Relaxed point defects in Sr5La5CuNi4O20 (P1)

Each is one defect in a periodic cell, named by the atoms that it adds and removes. Nearby atoms may have rearranged, and its site needn't be the most stable one. Unless it was free, the lattice is the bulk crystal's, which may come from another functional.

One interstitial B atom (BCu2La10Ni8O40Sr10, net moment 7 μB), relaxed in r2SCAN+U with the lattice free:
71
Lattice="-3.6759 -0.4473 7.9502 -5.8216 8.4886 0.0416 -13.9664 -0.0571 0.1134" pbc="T T T"
O -10.57 2.993 0.688
O -12.454 5.8 0.731
O -15.018 4.345 0.754
O -8.201 4.385 0.763
O -3.754 3.394 0.96
O -5.022 5.398 1.118
La -10.289 0.239 1.383
La -3.298 0.281 1.453
O -8.335 1.745 1.54
Cu -14.431 6.019 1.544
O -15.099 1.758 1.576
Sr -6.291 2.946 1.595
Cu -7.558 6.021 1.572
Sr -12.81 3.204 1.652
B -4.327 4.383 1.742
O -12.459 0.471 2.331
O -5.591 0.581 2.295
O -16.419 6.306 2.315
O -9.756 6.436 2.286
O -6.91 7.683 2.307
O -13.96 7.686 2.378
La -15.87 3.605 3.037
La -9.265 3.645 3.012
Ni -14.508 0.821 3.125
Ni -7.62 0.847 3.146
O -13.89 5.074 3.149
O -18.31 4.164 3.228
O -7.287 5.066 3.206
La -11.845 6.6 3.289
La -18.695 6.715 3.386
O -16.519 1.191 3.901
O -13.908 2.457 3.921
O -11.382 4.015 3.934
O -9.459 1.222 4.015
O -7.068 2.551 3.953
Sr -15.046 6.941 4.62
Sr -8.106 7.015 4.592
O -14.087 -0.059 4.739
Ni -13.339 4.15 4.73
Ni -6.575 4.204 4.691
O -7.071 -0.066 4.779
Sr -4.844 1.333 4.773
Sr -11.776 1.362 4.885
O -19.743 5.755 5.44
O -15.336 4.285 5.494
O -17.374 7.234 5.453
O -10.519 7.302 5.53
O -12.875 5.853 5.591
O -8.377 4.345 5.704
La -15.069 1.766 6.143
La -8.145 1.799 6.109
O -5.797 3.279 6.165
Ni -19.247 7.447 6.312
O -12.909 3.213 6.354
Sr -10.725 4.65 6.426
Ni -12.302 7.499 6.359
Sr -17.531 4.684 6.515
O -13.004 0.619 7.112
O -6.096 0.699 7.142
O -17.223 1.924 7.068
O -10.395 1.965 7.108
O -21.178 7.56 7.208
O -14.107 7.692 7.181
La -20.7 5.108 7.661
Ni -19.067 2.222 7.826
La -13.915 5.11 7.791
Sr -3.718 -0.425 7.924
Ni -12.393 2.262 7.885
O -18.685 6.518 7.897
O -11.717 6.562 7.913
Sr -16.536 7.935 8.015
